Relaxed structures from a DFT study of B on Si's site next to a vacancy of Si in SiGe (F-43m)

They can include metastable forms and reference structures, such as a clean host or a free molecule. Learned potentials proposed many of the starting structures, and made any amorphous part.

A periodic cell (BGe128Si126, charge -2, net moment 3 μB), relaxed in HSE06:
255
Lattice="-11.1025 11.1025 11.1025 11.1025 -11.1025 11.1025 11.1025 11.1025 -11.1025" pbc="T T T"
Ge 8.325 8.328 -8.325
Ge 8.324 13.876 -8.324
Si 9.716 6.945 -6.931
Si 6.938 9.715 -6.933
Ge 8.324 5.556 -5.547
Ge 11.097 8.342 -5.533
Ge 8.321 11.107 -5.539
Ge 5.555 13.873 -5.539
Si 9.716 4.165 -4.163
Si 6.938 6.949 -4.156
Si 12.492 6.941 -4.163
Si 4.165 9.718 -4.158
Si 9.711 9.736 -4.132
Si 6.94 12.492 -4.141
Si 4.184 15.263 -4.132
Ge 8.326 2.775 -2.775
Ge 5.539 5.551 -2.787
Ge 11.099 5.559 -2.772
Ge 16.651 5.551 -2.785
Ge 8.313 8.348 -2.755
Ge 5.546 11.098 -2.759
Ge 2.795 13.865 -2.755
Ge 8.324 13.876 -2.74
Si 4.166 1.386 -1.387
Si 6.934 4.167 -1.392
Si 12.496 4.164 -1.397
Si 4.163 6.942 -1.389
Si 15.261 6.941 -1.392
Si 9.71 6.952 -1.383
Si 1.39 9.715 -1.389
Si 12.473 9.729 -1.378
Si 1.4 15.263 -1.383
Si 4.177 18.026 -1.379
Si 6.954 9.757 -1.343
Si 4.204 12.506 -1.344
Si 9.667 12.53 -1.275
Si 6.978 15.22 -1.276
Ge 5.552 2.775 0.002
Ge 11.106 2.777 -0.004
Ge 16.652 2.777 -0.004
Ge 2.774 5.552 -0.003
Ge 8.321 5.558 0
Ge 13.87 5.56 0.001
Ge 5.545 8.34 -0.007
Ge 11.072 8.359 0.014
Ge 2.788 11.097 -0.007
Ge 0.006 13.873 0
Ge 2.807 16.625 0.014
Ge 0.007 19.422 0.001
Ge 8.16 11.245 0.14
Ge 5.69 13.716 0.136
Si 1.392 1.382 1.387
Si 6.94 1.385 1.389
Si 12.49 1.386 1.387
Si 18.037 1.384 1.388
Si -1.389 4.163 1.387
Si 4.163 4.165 1.389
Si 9.714 4.167 1.386
Si 15.262 4.167 1.387
Si 1.394 6.946 1.389
Si 6.937 6.955 1.386
Si 12.476 6.954 1.387
Si -1.387 9.715 1.389
Si 4.2 9.752 1.398
Si 9.657 9.778 1.372
Si 1.403 12.489 1.386
Si 4.225 15.21 1.372
Si -1.386 15.267 1.386
Si 1.402 18.028 1.387
Si -1.386 20.814 1.387
Ge 5.687 11.238 2.593
Ge 2.779 -2.78 2.78
Ge -0.001 0 2.779
Ge 5.549 -0.004 2.779
Ge 11.1 -0.007 2.772
Ge 16.646 -0.007 2.777
Ge 2.774 2.776 2.778
Ge 8.326 2.776 2.778
Ge 13.878 2.775 2.778
Ge 0.001 5.553 2.776
Ge 5.553 5.559 2.773
Ge 11.103 5.555 2.78
Ge -2.776 8.326 2.778
Ge 2.793 8.345 2.765
Ge 8.326 8.349 2.772
Ge 0.006 11.105 2.773
Ge -2.776 13.878 2.779
Ge 2.797 13.878 2.772
Ge 0.003 16.655 2.78
Si 6.915 9.774 4.096
Si 4.222 12.467 4.096
Si 1.388 -1.388 4.168
Si 6.941 -1.396 4.159
Si 12.488 -1.396 4.161
Si -1.39 1.388 4.171
Si 4.157 1.386 4.17
Si 9.717 1.385 4.164
Si 15.266 1.387 4.169
Si -4.164 4.162 4.171
Si 1.385 4.163 4.169
Si 6.933 4.166 4.167
Si 12.496 4.166 4.171
Si -1.389 6.937 4.169
Si 4.166 6.949 4.161
Si 9.708 6.949 4.157
Si -4.166 9.709 4.17
Si 1.398 9.718 4.161
Si -1.386 12.485 4.167
Si 1.397 15.26 4.157
Ge 11.092 -2.809 5.518
Ge 8.323 -0.004 5.549
Ge 8.328 5.556 5.55
Ge 11.103 8.331 5.547
Ge 5.564 8.358 5.52
Ge 2.806 11.116 5.52
Ge 8.325 11.136 5.492
Ge 0.004 13.88 5.55
Ge 5.584 13.877 5.492
Ge 2.779 16.655 5.547
Ge 5.547 -2.778 5.551
Ge 16.646 -2.778 5.551
Ge 2.762 0.005 5.567
Ge 13.875 -0.007 5.551
Ge -0.006 2.779 5.564
Ge 5.541 2.778 5.56
Ge 11.106 2.773 5.556
Ge -2.773 5.546 5.564
Ge 13.892 5.546 5.569
Ge 2.777 5.558 5.551
Ge -5.547 8.314 5.567
Ge 0.006 8.329 5.551
Ge -2.774 11.093 5.56
Si 6.942 -4.165 6.935
Si 12.486 -4.167 6.928
Si 4.159 -1.388 6.94
Si 9.716 -1.405 6.92
Si 6.936 1.387 6.94
Si 12.499 1.387 6.947
Si 9.715 4.165 6.939
Si 1.384 6.936 6.944
Si 12.492 6.941 6.94
Si 6.935 6.954 6.924
Si -6.94 9.711 6.94
Si 4.167 9.719 6.925
Si 9.705 9.74 6.905
Si -4.165 12.488 6.94
Si 1.402 12.487 6.924
Si 6.943 12.495 6.914
Si 4.188 15.257 6.905
Si 1.367 1.389 6.966
Si -1.393 4.159 6.963
Si 4.145 4.163 6.955
Si -4.163 6.92 6.966
Si -1.389 9.697 6.955
Ge 11.097 -5.556 8.317
Ge 2.764 -2.765 8.335
Ge 8.324 -2.774 8.325
Ge 13.873 -2.78 8.32
Ge 5.543 0.004 8.331
Ge 11.101 -0.012 8.316
Ge 8.326 2.776 8.327
Ge 11.109 5.549 8.33
Ge 0.001 5.553 8.342
Ge 5.549 5.56 8.32
Ge -8.317 8.316 8.335
Ge 2.779 8.331 8.32
Ge 8.33 8.341 8.308
Ge -5.548 11.095 8.331
Ge 0.008 11.101 8.32
Ge 5.557 11.109 8.311
Ge 11.102 11.101 8.317
Ge -8.326 13.876 8.325
Ge 2.789 13.882 8.308
Ge -0.041 0.042 8.392
Ge 2.743 2.787 8.357
Ge -5.51 5.511 8.391
Ge -2.765 8.295 8.357
Si 6.938 -6.94 9.707
Si 12.488 -6.939 9.711
Si 9.714 -4.165 9.711
Si 6.936 -1.384 9.715
Si 4.15 1.391 9.719
Si 9.717 1.384 9.71
Si 6.935 4.167 9.712
Si 4.157 6.937 9.715
Si 9.715 6.946 9.705
Si -4.161 9.702 9.719
Si 1.385 9.709 9.715
Si 6.937 9.717 9.707
Si 12.491 9.711 9.71
Si -1.385 12.487 9.712
Si 4.165 12.489 9.707
Si 1.334 4.148 9.766
Si -1.404 6.886 9.766
Ge 11.103 -8.331 11.1
Ge 8.322 -5.55 11.1
Ge 5.538 -2.766 11.103
Ge 11.103 -2.777 11.099
Ge 2.737 0.034 11.114
Ge 8.326 0.002 11.104
Ge 5.543 2.78 11.104
Ge 2.758 5.554 11.099
Ge 8.327 5.555 11.098
Ge -5.518 8.289 11.114
Ge 0.002 8.31 11.099
Ge 5.549 8.328 11.098
Ge -8.318 11.09 11.103
Ge -2.772 11.095 11.104
Ge 2.776 11.101 11.098
Ge 8.327 11.101 11.099
Ge -0.156 2.927 11.247
Ge -2.624 5.396 11.247
Si 6.932 -4.159 12.49
Si 4.142 -1.37 12.487
Si 1.325 1.443 12.478
Si 6.935 1.39 12.492
B -1.367 4.184 12.474
Si 4.147 4.164 12.49
Si -4.109 6.877 12.478
Si 1.342 6.894 12.506
Si 6.936 6.94 12.49
Si -6.922 9.694 12.488
Si -1.388 9.699 12.49
Si 4.151 9.703 12.491
Ge -2.595 2.957 13.709
Ge -0.146 5.405 13.73
Ge 5.55 -5.552 13.882
Ge 2.77 -2.771 13.882
Ge -0.015 0.015 13.872
Ge 5.546 -0.002 13.881
Ge 2.756 2.773 13.878
Ge -5.537 5.537 13.873
Ge 5.544 5.549 13.875
Ge -2.779 8.308 13.878
Ge 2.75 8.302 13.868
Si -1.414 1.453 15.193
Si -4.099 4.138 15.193
Si 1.332 4.174 15.214
Si -1.378 6.884 15.214
Si 4.162 -4.163 15.271
Si 1.376 -1.377 15.256
Si 4.155 1.39 15.262
Si 6.936 4.166 15.267
Si -6.929 6.928 15.257
Si 4.154 6.937 15.263
Ge -0.003 2.767 16.634
Ge -2.785 5.549 16.634
Ge 2.742 5.541 16.62
Ge 2.773 -0.003 16.653
Ge 5.547 2.773 16.651
Si 1.386 1.392 18.037
Si -1.39 4.162 18.021
Si 4.145 4.166 18.023
Ge -2.776 2.776 19.416
Si -1.39 1.388 20.81

A periodic cell (BGe128Si126, charge -2, net moment 1 μB), relaxed in HSE06:
255
Lattice="-11.1025 11.1025 11.1025 11.1025 -11.1025 11.1025 11.1025 11.1025 -11.1025" pbc="T T T"
Ge 8.327 8.326 -8.322
Ge 11.1 11.099 -8.32
Si 6.936 9.716 -6.932
Si 12.498 9.705 -6.945
Si 9.706 12.488 -6.929
Ge 8.326 5.554 -5.551
Ge 11.102 8.324 -5.556
Ge 5.544 8.337 -5.537
Ge 8.311 11.109 -5.53
Ge 5.546 13.883 -5.535
Si 4.163 4.165 -4.162
Si 6.937 6.942 -4.161
Si 12.506 6.911 -4.207
Si 9.713 9.712 -4.162
Si 4.16 9.729 -4.139
Si 6.915 12.494 -4.126
Si 4.16 15.263 -4.136
Ge 2.775 2.775 -2.774
Ge 16.648 5.546 -2.798
Ge 5.546 5.557 -2.771
Ge 11.108 5.553 -2.792
Ge 8.318 8.335 -2.768
Ge 13.876 8.312 -2.799
Ge 11.095 11.105 -2.772
Ge 2.764 8.354 -2.746
Ge 5.509 11.132 -2.715
Ge 2.775 13.878 -2.739
Ge 8.295 13.892 -2.736
Ge 5.549 16.652 -2.745
Ge 2.788 19.398 -2.736
Si 6.939 4.165 -1.391
Si 12.492 4.163 -1.398
Si 18.036 4.165 -1.4
Si 4.159 6.948 -1.382
Si 9.716 6.94 -1.395
Si 15.266 6.934 -1.4
Si 6.926 9.726 -1.377
Si 12.491 9.705 -1.399
Si 9.704 12.493 -1.379
Si 1.39 20.807 -1.379
Si 1.396 9.758 -1.34
Si 4.114 12.517 -1.284
Si 1.413 15.217 -1.284
Si 6.887 15.257 -1.315
Si 4.154 17.99 -1.315
Ge 2.781 -0.006 0.004
Ge 5.551 2.775 0.001
Ge 11.103 2.78 -0.004
Ge 16.653 2.776 -0.006
Ge 2.77 5.556 0.003
Ge 8.319 5.562 -0.001
Ge 13.878 5.551 -0.006
Ge 11.098 8.33 -0.001
Ge 5.518 8.36 0.012
Ge 8.305 11.121 0.013
Ge 0.017 19.409 0.013
Ge 2.616 11.242 0.138
Ge 0.138 13.719 0.138
Ge 5.424 13.975 0.139
Ge 2.871 16.527 0.139
Si 9.716 -1.386 1.392
Si 1.385 1.386 1.387
Si 6.939 1.385 1.389
Si 12.495 1.393 1.388
Si 18.041 1.388 1.388
Si 4.161 4.165 1.39
Si 9.711 4.169 1.387
Si 15.27 4.168 1.388
Si 12.489 6.939 1.388
Si 1.384 6.951 1.389
Si 6.923 6.957 1.386
Si 9.706 9.721 1.389
Si -1.351 9.752 1.4
Si 4.108 9.771 1.374
B 1.35 12.453 1.359
Si 6.9 12.525 1.388
Si -1.333 15.211 1.374
Si 1.422 18.004 1.388
Si -1.382 20.81 1.389
Ge 5.367 16.47 2.507
Ge 0.134 11.237 2.626
Ge 2.57 13.673 2.575
Ge 13.877 -2.773 2.778
Ge 5.55 -0.008 2.774
Ge 11.106 0.005 2.776
Ge 16.652 0.002 2.78
Ge -2.779 2.777 2.78
Ge 2.773 2.775 2.781
Ge 8.328 2.775 2.778
Ge 13.882 2.781 2.78
Ge -0.002 5.556 2.775
Ge 5.552 5.554 2.778
Ge 11.104 5.55 2.78
Ge -2.756 8.347 2.769
Ge 2.777 8.342 2.775
Ge 8.325 8.328 2.781
Ge 5.541 11.105 2.77
Ge 11.098 11.101 2.782
Ge -2.762 13.88 2.775
Ge 8.302 13.891 2.784
Ge 0.001 16.644 2.77
Ge 2.787 19.405 2.784
Si 1.375 9.768 4.108
Si -1.336 12.478 4.108
Si 4.112 12.529 4.07
Si 1.426 15.216 4.07
Si 6.866 15.33 4.072
Si 4.227 17.969 4.072
Si 9.707 -4.161 4.164
Si 15.266 -4.159 4.169
Si 6.94 -1.395 4.164
Si 12.491 -1.384 4.17
Si 4.167 1.385 4.167
Si 9.718 1.389 4.17
Si 15.265 1.39 4.173
Si -4.166 4.164 4.173
Si 1.38 4.165 4.168
Si 6.943 4.164 4.169
Si 12.492 4.164 4.173
Si -1.39 6.946 4.165
Si 4.16 6.944 4.16
Si 9.716 6.937 4.171
Si -4.157 9.714 4.165
Si 6.931 9.719 4.158
Si 12.487 9.707 4.174
Si 9.704 12.499 4.157
Si -4.159 15.263 4.16
Si -1.384 18.034 4.158
Ge 5.536 -2.806 5.515
Ge 0.008 8.359 5.519
Ge -2.744 11.112 5.519
Ge 2.783 11.116 5.514
Ge 8.323 11.103 5.547
Ge 0.013 13.886 5.515
Ge 5.528 13.898 5.475
Ge 2.795 16.631 5.475
Ge 13.874 -5.543 5.56
Ge 11.099 -2.777 5.553
Ge 2.774 -0.005 5.551
Ge 8.325 -0.003 5.553
Ge 13.874 0.005 5.565
Ge -0.011 2.778 5.563
Ge 5.559 2.773 5.56
Ge 11.107 2.773 5.565
Ge 8.336 5.545 5.565
Ge 13.882 5.547 5.568
Ge -2.777 5.557 5.559
Ge 2.776 5.554 5.55
Ge -5.546 8.326 5.559
Ge 5.553 8.326 5.551
Ge 11.108 8.311 5.573
Ge -5.549 13.879 5.55
Si 6.937 -4.165 6.92
Si 4.17 -1.403 6.921
Si 9.716 -1.386 6.943
Si 1.385 1.386 6.941
Si 4.164 4.164 6.94
Si 6.941 6.938 6.942
Si 1.384 6.956 6.922
Si -1.386 9.717 6.93
Si 4.159 9.724 6.924
Si 9.711 9.713 6.941
Si -4.147 12.487 6.922
Si 1.392 12.495 6.912
Si 6.91 12.506 6.896
Si -1.379 15.263 6.924
Si 4.159 15.262 6.905
Si 12.49 -4.148 6.955
Si 6.954 1.388 6.955
Si 12.493 1.391 6.964
Si -1.405 4.164 6.958
Si 9.728 4.16 6.964
Si -4.17 6.933 6.956
Si 12.494 6.916 6.977
Si -6.939 9.698 6.958
Ge 11.093 -5.552 8.32
Ge 8.32 -2.782 8.319
Ge 5.55 -0.009 8.32
Ge 11.097 -0.005 8.341
Ge 2.774 2.775 8.329
Ge 5.556 5.547 8.331
Ge -0.002 5.564 8.32
Ge -2.772 8.331 8.326
Ge 2.777 8.333 8.319
Ge 8.335 8.318 8.334
Ge -5.539 11.101 8.32
Ge 0.006 11.109 8.313
Ge 5.552 11.108 8.311
Ge 11.104 11.096 8.331
Ge -2.771 13.88 8.319
Ge 2.777 13.88 8.308
Ge 8.312 13.877 8.303
Ge 8.353 2.765 8.357
Ge 11.131 5.51 8.388
Si 12.486 -6.936 9.713
Si 9.713 -4.161 9.713
Si 6.941 -1.389 9.713
Si 4.165 1.384 9.713
Si 1.384 4.168 9.711
Si 6.948 4.16 9.72
Si -1.395 6.937 9.72
Si 4.164 6.94 9.712
Si 9.725 6.927 9.725
Si -4.167 9.709 9.72
Si 1.387 9.718 9.709
Si 6.939 9.717 9.707
Si -6.935 12.487 9.711
Si -1.386 12.49 9.709
Si 4.162 12.493 9.704
Si 9.705 12.492 9.703
Si 9.757 1.397 9.762
Ge 11.096 -8.328 11.098
Ge 8.322 -5.552 11.097
Ge 5.55 -2.779 11.097
Ge 11.095 -2.766 11.099
Ge 2.774 -0.006 11.098
Ge 8.336 -0.007 11.099
Ge -0.006 2.782 11.106
Ge 5.556 2.77 11.106
Ge 8.359 5.519 11.114
Ge -2.795 5.57 11.117
Ge 2.775 5.552 11.103
Ge -5.533 8.308 11.117
Ge -0.002 8.33 11.1
Ge 5.561 8.32 11.101
Ge -2.773 11.101 11.1
Ge 2.779 11.103 11.098
Ge 8.329 11.099 11.102
Si 9.711 -6.938 12.49
Si 6.948 -4.153 12.491
Si 4.164 -1.391 12.49
Si 1.385 1.385 12.489
Si 6.95 1.385 12.491
Si -1.404 4.165 12.49
Si 4.164 4.161 12.492
Si -4.198 6.906 12.545
Si 1.384 6.94 12.492
Si 6.956 6.924 12.488
Si -6.938 9.699 12.49
Si 4.168 9.712 12.49
Ge 5.557 -5.545 13.881
Ge 2.776 -2.778 13.882
Ge 5.555 -0.001 13.877
Ge 2.774 2.773 13.883
Ge -0.008 5.551 13.877
Ge 5.553 5.553 13.881
Ge -2.781 8.323 13.87
Si 4.163 -4.165 15.275
Si 4.164 1.381 15.271
Si 1.384 4.168 15.269
Ge -2.807 5.537 16.617
Ge 2.777 -0.011 16.665
Ge -0.005 2.774 16.653
Si 1.385 1.386 18.043
Si -1.403 4.171 18.024

A periodic cell (BGe128Si126, net moment 1 μB), relaxed in DD-r2SCAN (7.7% exact exchange):
255
Lattice="-11.077 11.077 11.077 11.077 -11.077 11.077 11.077 11.077 -11.077" pbc="T T T"
Ge 11.08 11.07 -8.304
Si 6.923 9.691 -6.92
Si 12.466 9.681 -6.927
Si 9.686 12.458 -6.917
Ge 8.307 5.542 -5.54
Ge 5.535 8.318 -5.528
Ge 11.076 8.305 -5.54
Ge 8.295 11.08 -5.526
Si 4.153 4.155 -4.153
Si 9.693 4.162 -4.155
Si 6.921 6.929 -4.151
Si 12.464 6.906 -4.173
Si 9.687 9.693 -4.151
Si 4.145 9.707 -4.138
Si 6.898 12.467 -4.133
Ge 2.768 2.769 -2.77
Ge 13.845 2.768 -2.766
Ge 5.535 5.543 -2.768
Ge 11.076 5.544 -2.769
Ge 16.613 5.536 -2.771
Ge 8.296 8.321 -2.762
Ge 13.842 8.3 -2.779
Ge 11.065 11.081 -2.765
Ge 8.279 13.853 -2.75
Ge 2.775 19.356 -2.75
Ge 2.761 8.335 -2.743
Ge 5.504 11.106 -2.726
Si 9.691 1.385 -1.385
Si 15.232 1.381 -1.383
Si 1.385 4.154 -1.383
Si 6.921 4.158 -1.387
Si 12.458 4.156 -1.383
Si 4.15 6.931 -1.383
Si 9.684 6.932 -1.384
Si 6.901 9.711 -1.374
Si 12.454 9.692 -1.389
Si 9.675 12.474 -1.377
Si 6.875 15.25 -1.357
Si 4.174 17.953 -1.357
Si 1.396 20.752 -1.377
Si 1.389 9.734 -1.346
Si 4.074 12.483 -1.321
Si 1.407 15.151 -1.321
Ge 5.537 2.768 -0.002
Ge 11.072 2.772 0.001
Ge 16.622 2.763 0
Ge 2.769 5.542 0.002
Ge 8.296 5.55 0.001
Ge 13.84 5.545 0
Ge 5.505 8.337 0.008
Ge 11.053 8.331 0.001
Ge 8.245 11.137 0.008
Ge 5.352 14.001 0.038
Ge 2.924 16.431 0.038
Ge 0.06 19.322 0.008
Ge 2.618 11.203 0.13
Ge 0.126 13.695 0.13
B 1.366 12.443 1.335
Si 9.692 -1.385 1.384
Si 1.385 1.381 1.384
Si 6.92 1.383 1.384
Si 12.464 1.387 1.383
Si 18.013 1.371 1.384
Si -1.383 4.153 1.383
Si 4.153 4.155 1.388
Si 9.684 4.16 1.383
Si 15.238 4.161 1.384
Si 1.385 6.932 1.383
Si 6.904 6.941 1.383
Si 12.447 6.936 1.384
Si -1.34 9.737 1.38
Si 4.096 9.739 1.369
Si 9.656 9.728 1.388
Si 6.817 12.563 1.39
Si -1.338 15.174 1.369
Si 1.486 17.895 1.39
Si -1.349 20.733 1.388
Ge 0.129 11.206 2.652
Ge 5.498 16.577 2.713
Ge 8.306 -2.771 2.773
Ge 5.536 -0.004 2.77
Ge 11.078 0.001 2.769
Ge 16.617 -0.004 2.768
Ge -2.767 2.767 2.768
Ge 2.768 2.767 2.774
Ge 8.304 2.769 2.767
Ge 13.85 2.773 2.767
Ge 0.004 5.541 2.764
Ge 5.54 5.541 2.773
Ge 11.073 5.541 2.768
Ge -2.738 8.339 2.763
Ge 2.773 8.315 2.769
Ge 8.301 8.313 2.77
Ge 5.523 11.075 2.754
Ge 11.07 11.08 2.773
Ge 2.434 13.512 2.751
Ge -2.762 13.85 2.769
Ge 8.288 13.859 2.769
Ge -0.002 16.6 2.755
Ge -2.765 19.378 2.77
Ge 2.782 19.365 2.77
Si -1.379 6.93 4.145
Si 1.376 9.73 4.107
Si 6.918 9.7 4.149
Si -1.348 12.453 4.107
Si 4.128 12.464 4.109
Si 9.681 12.466 4.15
Si 1.386 15.205 4.109
Si 6.9 15.25 4.135
Si -1.377 17.995 4.149
Si 4.172 17.978 4.135
Si 9.689 -4.156 4.156
Si 15.23 -4.149 4.16
Si 6.921 -1.388 4.156
Si 12.46 -1.389 4.15
Si 4.157 1.383 4.159
Si 9.688 1.383 4.15
Si 15.231 1.383 4.151
Si -4.152 4.154 4.151
Si 1.379 4.155 4.157
Si 6.928 4.153 4.16
Si 12.459 4.154 4.151
Si 4.152 6.925 4.153
Si 9.691 6.923 4.157
Si 12.458 9.687 4.16
Si -4.152 15.23 4.153
Ge 8.3 -5.538 5.538
Ge 13.844 -5.53 5.548
Ge 5.539 -2.777 5.539
Ge 11.075 -2.77 5.54
Ge 2.768 -0.005 5.538
Ge 8.307 -0.002 5.54
Ge 13.842 -0.003 5.534
Ge -0.01 2.769 5.546
Ge 5.547 2.767 5.548
Ge 11.074 2.765 5.534
Ge 16.611 2.772 5.536
Ge -2.765 5.544 5.528
Ge 2.77 5.539 5.538
Ge 8.318 5.535 5.55
Ge 13.849 5.535 5.536
Ge 0.005 8.331 5.512
Ge 5.542 8.308 5.537
Ge -2.746 11.082 5.512
Ge 2.755 11.068 5.535
Ge 8.305 11.077 5.537
Ge -5.538 13.848 5.537
Ge -0.009 13.832 5.535
Ge 5.513 13.857 5.509
Ge 2.779 16.59 5.509
Ge 11.08 8.295 5.551
Si 9.691 -6.923 6.924
Si 6.922 -4.154 6.926
Si 12.463 -4.139 6.938
Si 4.154 -1.386 6.924
Si 9.691 -1.386 6.924
Si 1.379 1.384 6.925
Si 6.938 1.386 6.938
Si 12.449 1.373 6.913
Si 9.707 4.145 6.94
Si 15.226 4.15 6.924
Si -1.4 4.161 6.932
Si 4.155 4.153 6.924
Si -4.146 6.932 6.906
Si 1.384 6.937 6.907
Si 6.929 6.921 6.926
Si 12.467 6.898 6.944
Si -6.916 9.677 6.932
Si -1.381 9.697 6.913
Si 4.162 9.693 6.922
Si 9.693 9.687 6.926
Si -4.14 12.461 6.907
Si 1.386 12.463 6.923
Si 6.906 12.464 6.904
Si 4.149 15.226 6.922
Ge 11.077 -5.535 8.31
Ge 8.307 -2.77 8.31
Ge 5.541 0 8.31
Ge 11.071 -0.005 8.313
Ge 2.768 2.768 8.307
Ge 8.335 2.762 8.334
Ge 13.831 2.754 8.29
Ge -5.528 5.549 8.284
Ge -0.001 5.548 8.299
Ge 5.543 5.535 8.309
Ge -2.766 8.311 8.299
Ge 2.768 8.309 8.304
Ge 8.321 8.296 8.315
Ge -5.529 11.077 8.299
Ge -0.001 11.076 8.307
Ge 5.544 11.076 8.308
Ge 11.081 11.065 8.312
Ge -2.769 13.845 8.304
Ge 8.299 13.842 8.298
Ge 11.106 5.504 8.351
Si 6.923 -6.925 9.691
Si 4.152 -4.154 9.691
Si 9.693 -4.152 9.695
Si 6.925 -1.383 9.695
Si 4.154 1.386 9.694
Si 9.734 1.39 9.731
Si 1.382 4.157 9.687
Si 6.931 4.151 9.694
Si -1.387 6.925 9.688
Si 4.157 6.921 9.69
Si 9.711 6.901 9.703
Si -4.152 9.69 9.688
Si 1.385 9.691 9.692
Si 6.932 9.684 9.693
Si -6.92 12.459 9.687
Si 9.692 12.455 9.688
Ge 11.076 -8.311 11.074
Ge 8.309 -5.538 11.075
Ge 5.539 -2.768 11.075
Ge 11.078 -2.761 11.072
Ge 2.766 -0.001 11.074
Ge 8.316 0.001 11.072
Ge -0.005 2.776 11.078
Ge 5.542 2.769 11.079
Ge -2.778 5.547 11.076
Ge 2.768 5.537 11.076
Ge 8.337 5.506 11.085
Ge -5.531 8.3 11.076
Ge -0.002 8.306 11.076
Ge 5.55 8.296 11.078
Ge -8.302 11.072 11.078
Ge -2.771 11.075 11.076
Ge 2.772 11.073 11.078
Ge 8.331 11.053 11.078
Si 6.941 -4.135 12.459
Si 4.153 -1.383 12.46
Si 1.381 1.385 12.461
Si 6.931 1.386 12.46
Si -1.395 4.158 12.46
Si 4.155 4.153 12.465
Si -4.165 6.912 12.471
Si 1.383 6.92 12.461
Si 6.941 6.904 12.46
Si -6.919 9.683 12.46
Si 4.16 9.684 12.46
Ge 5.55 -5.526 13.843
Ge 2.766 -2.767 13.845
Ge 5.541 0.004 13.841
Ge -0.004 5.537 13.846
Ge 2.769 8.304 13.844
Ge 2.767 2.768 13.851
Ge 5.54 5.541 13.85
Si 4.153 -4.152 15.228
Si 6.93 -1.378 15.222
Si 4.155 1.379 15.234
Si 1.383 4.157 15.236
Ge 5.543 -2.764 16.605
Ge 2.768 -0.01 16.623
Ge -0.006 2.768 16.615
Si 1.383 1.379 18.002
